Relaxed crystal structures

AgAuCl4 (C2/c), relaxed in optB86b-vdW:
{"group": "C2/c", "cell": {"a": 12.381, "b": 4.098, "c": 13.059, "beta": 118.73}, "sites": [["Ag", "4e", 0, 0.4853, 0.25], ["Au", "4a", 0, 0, 0], ["Cl", "8f", 0.1212, 0.0181, 0.4089], ["Cl", "8f", 0.1409, 0.3259, 0.6512]]}

Cs2AgAuCl6 (I4/mmm), relaxed in optB86b-vdW:
{"group": "I4/mmm", "cell": {"a": 7.247, "c": 10.985}, "sites": [["Cs", "4d", 0, 0.5, 0.25], ["Au", "2a", 0, 0, 0], ["Ag", "2b", 0, 0, 0.5], ["Cl", "8h", 0.2302, 0.2302, 0], ["Cl", "4e", 0, 0, 0.2821]]}

AuCl (I41/amd), relaxed in optB86b-vdW:
{"group": "I4_1/amd", "origin": 2, "cell": {"a": 6.81, "c": 8.561}, "sites": [["Au", "8c", 0, 0, 0], ["Cl", "8e", 0, 0.25, 0.184]]}

AgAuCl2 (C2/m), relaxed in optB86b-vdW:
{"group": "C2/m", "cell": {"a": 7.02, "b": 3.766, "c": 7.335, "beta": 85.78}, "sites": [["Au", "2a", 0, 0, 0], ["Ag", "2d", 0, 0.5, 0.5], ["Cl", "4i", 0.8518, 0, 0.2907]]}

AgAuCl4 (I-4), relaxed in optB86b-vdW:
{"group": "I-4", "cell": {"a": 6.762, "c": 7.07}, "sites": [["Au", "2a", 0, 0, 0], ["Ag", "2c", 0, 0.5, 0.25], ["Cl", "8g", 0.1805, 0.2918, -0.0055]]}

AuCl (Cmme), relaxed in optB86b-vdW:
{"group": "Cmme", "cell": {"a": 5.996, "b": 5.983, "c": 5.561}, "sites": [["Au", "4c", 0, 0, 0], ["Cl", "4g", 0, 0.25, 0.3255]]}

CuAuCl2 (C2/c), relaxed in optB86b-vdW:
{"group": "C2/c", "cell": {"a": 9.177, "b": 9.186, "c": 6.216, "beta": 136.37}, "sites": [["Au", "4a", 0, 0, 0], ["Cu", "4c", 0.25, 0.25, 0], ["Cl", "8f", 0.3141, 0.1315, 0.3563]]}

RbAuCl3 (C2/m), relaxed in optB86b-vdW:
{"group": "C2/m", "cell": {"a": 12.084, "b": 6.901, "c": 7.964, "beta": 119.98}, "sites": [["Rb", "4i", 0.2648, 0, 0.7612], ["Au", "2a", 0, 0, 0], ["Au", "2d", 0, 0.5, 0.5], ["Cl", "8j", 0.0368, 0.239, 0.8238], ["Cl", "4i", 0.2804, 0, 0.36]]}

CuAuCl4 (C2/c), relaxed in optB86b-vdW:
{"group": "C2/c", "cell": {"a": 12.151, "b": 4.094, "c": 12.408, "beta": 109.88}, "sites": [["Cu", "4e", 0, 0.4509, 0.25], ["Au", "4a", 0, 0, 0], ["Cl", "8f", 0.1229, 0.1368, 0.3968], ["Cl", "8f", 0.1158, 0.3212, 0.6558]]}

CuAuCl4 (C2/c), relaxed in optB86b-vdW:
{"group": "C2/c", "cell": {"a": 9.595, "b": 6.719, "c": 9.443, "beta": 88.55}, "sites": [["Cu", "4e", 0, 0.5366, 0.25], ["Au", "4c", 0.25, 0.25, 0], ["Cl", "8f", 0.1824, 0.3192, 0.2363], ["Cl", "8f", 0.0155, 0.7536, 0.4344]]}

CuAuCl4 (C2/c), relaxed in rev-vdW-DF2:
{"group": "C2/c", "cell": {"a": 10.486, "b": 8.451, "c": 7.288, "beta": 61.38}, "sites": [["Cu", "4e", 0, 0.6247, 0.25], ["Au", "4c", 0.25, 0.25, 0], ["Cl", "8f", 0.2192, 0.5272, 0.0231], ["Cl", "8f", 0.0345, 0.7866, 0.4794]]}

AgAuCl4 (C2/c), relaxed in optB86b-vdW:
{"group": "C2/c", "cell": {"a": 8.959, "b": 10.163, "c": 7.834, "beta": 56.72}, "sites": [["Ag", "4e", 0, 0.5887, 0.25], ["Au", "4c", 0.25, 0.25, 0], ["Cl", "8f", 0.2445, 0.4711, -0.0723], ["Cl", "8f", 0.0166, 0.7894, 0.4592]]}
